Relaxed structures from a DFT study of the aqueous cleavage of the Si-Si bond of SiF-Si at a corner of a ten-atom cage cut from silicon and capped with H, as on a (111) face (a cluster model of silicon) by HF2⁻; 3 further explicit waters

They can include metastable forms and fragments. Learned potentials proposed many of the starting structures.

The reactants' complex (3 F, 22 H, 3 O and 10 Si atoms, charge -1, singlet), relaxed in B3LYP-D4 in a continuum of water:
38
pbc="F F F"
F -0.649 -2.855 -0.489
Si -0.54 -1.245 -0.894
Si 1.596 -0.852 -1.79
Si 1.742 1.419 -2.373
Si 0.092 1.92 -3.966
Si -2.035 1.498 -3.069
Si -2.355 2.818 -1.155
Si -0.714 2.308 0.443
Si 1.411 2.733 -0.457
Si -0.863 0.041 1.044
Si -2.199 -0.773 -2.488
F 0.128 -0.649 5.167
F 2.237 -0.55 4.295
O -1.346 -2.637 4.002
O 2.64 -2.225 2.295
O 0.365 -3.751 2.084
H 1.807 -1.714 -2.985
H 2.63 -1.191 -0.774
H 3.094 1.684 -2.944
H 0.194 3.353 -4.354
H 0.3 1.092 -5.186
H -3.083 1.812 -4.083
H -3.71 2.569 -0.59
H -2.263 4.258 -1.524
H -0.921 3.143 1.662
H 2.46 2.424 0.554
H 1.523 4.174 -0.817
H -2.201 -0.255 1.624
H 0.181 -0.288 2.046
H -3.541 -1.067 -1.915
H -1.998 -1.631 -3.687
H 2.75 -1.695 1.491
H -0.82 -1.918 4.411
H -0.003 -3.563 1.204
H 2.495 -1.567 3.022
H -0.751 -3.025 3.32
H 1.187 -3.201 2.134
H 1.158 -0.595 4.741

The products' complex (3 F, 22 H, 3 O and 10 Si atoms, charge -1, singlet), relaxed in B3LYP-D4 in a continuum of water:
38
pbc="F F F"
F -2.293 -1.625 2.657
Si -1.079 -0.712 1.989
Si -1.587 1.483 1.312
Si -0.634 1.995 -0.784
Si 0.062 0.105 -1.987
Si 1.657 -1.109 -0.764
Si 3.549 0.272 -0.604
Si 3.081 2.335 0.414
Si 1.243 3.393 -0.594
Si 2.686 2.047 2.704
Si 0.899 -1.818 1.354
F -1.756 -1.236 0.358
F -0.537 -0.279 3.561
O -3.993 -0.537 -1.154
O -1.593 -3.449 -1.216
O -3.637 -2.721 -2.914
H -3.065 1.604 1.139
H -1.183 2.526 2.298
H -1.636 2.741 -1.605
H -1.079 -0.738 -2.423
H 0.737 0.594 -3.227
H 2.064 -2.303 -1.564
H 4.07 0.534 -1.977
H 4.632 -0.411 0.158
H 4.276 3.219 0.271
H 0.903 4.619 0.185
H 1.649 3.836 -1.959
H 2.495 3.363 3.371
H 1.464 1.235 2.913
H 2.01 -1.674 2.338
H 0.618 -3.279 1.234
H -1.754 -4.234 -0.672
H -3.956 -1.261 -1.816
H -3.231 -0.724 -0.572
H -4.357 -3.366 -2.851
H -1.635 -2.693 -0.592
H -2.92 -3.082 -2.337
H 3.829 1.352 3.355

An intermediate (3 F, 22 H, 3 O and 10 Si atoms, charge -1, singlet), relaxed in B3LYP-D4 in a continuum of water:
38
pbc="F F F"
F -1.493 -1.959 0.687
Si -1.559 -0.353 -0.239
Si -0.599 -1.439 -2.098
Si 1.44 -0.46 -2.746
Si 0.989 1.559 -3.848
Si -0.195 2.937 -2.368
Si 1.321 3.481 -0.667
Si 1.779 1.524 0.537
Si 2.782 -0.066 -0.864
Si -0.233 0.679 1.414
Si -2.014 1.749 -1.455
F -3.112 -0.127 4.111
F -3.213 -0.456 0.024
O -2.284 -2.238 3.241
O 0.222 -2.935 4.069
O 0.854 -3.164 1.403
H -1.528 -1.324 -3.262
H -0.359 -2.898 -1.894
H 2.154 -1.395 -3.666
H 2.255 2.21 -4.29
H 0.185 1.273 -5.071
H -0.61 4.185 -3.08
H 2.576 4.058 -1.23
H 0.742 4.495 0.26
H 2.707 1.826 1.669
H 2.975 -1.341 -0.112
H 4.133 0.402 -1.287
H 0.112 -0.202 2.566
H -0.986 1.839 1.978
H -2.731 2.744 -0.591
H -2.948 1.526 -2.608
H 0.043 -2.731 1.06
H -2.751 -0.999 3.746
H -1.405 -2.474 3.64
H 0.685 -2.176 4.455
H 0.569 -3.005 3.145
H 1.585 -2.609 1.088
H -2.086 -2.136 2.282

An intermediate (3 F, 22 H, 3 O and 10 Si atoms, charge -1, singlet), relaxed in B3LYP-D4 in a continuum of water:
38
pbc="F F F"
F -0.901 0.47 -3.291
Si -0.264 -0.829 -2.529
Si -1.351 -1.153 -0.464
Si 0.072 -1.999 1.205
Si 1.85 -3.173 0.224
Si 3.231 -1.688 -0.956
Si 3.973 0.027 0.466
Si 2.14 1.249 1.264
Si 0.889 -0.259 2.552
Si 0.787 2.148 -0.461
Si 2.071 -0.893 -2.842
F -0.836 -2.042 -3.487
F -3.807 2.419 -1.241
O -3.024 1.641 2.395
O -4.868 0.638 0.588
O -2.241 3.253 0.354
H -1.96 0.13 -0.04
H -2.457 -2.127 -0.701
H -0.739 -2.946 2.028
H 2.642 -3.854 1.286
H 1.324 -4.226 -0.692
H 4.405 -2.452 -1.477
H 4.885 0.908 -0.323
H 4.814 -0.613 1.524
H 2.673 2.274 2.219
H 1.674 -0.867 3.668
H -0.289 0.414 3.178
H 0.619 0.763 -1.104
H 1.927 2.595 -1.364
H 2.548 0.446 -3.27
H 2.321 -1.84 -3.97
H -4.706 -0.275 0.307
H -2.331 0.992 2.594
H -3.677 1.163 1.829
H -4.557 1.192 -0.16
H -3.093 2.8 -0.563
H -1.304 3.001 0.089
H -2.439 2.709 1.165
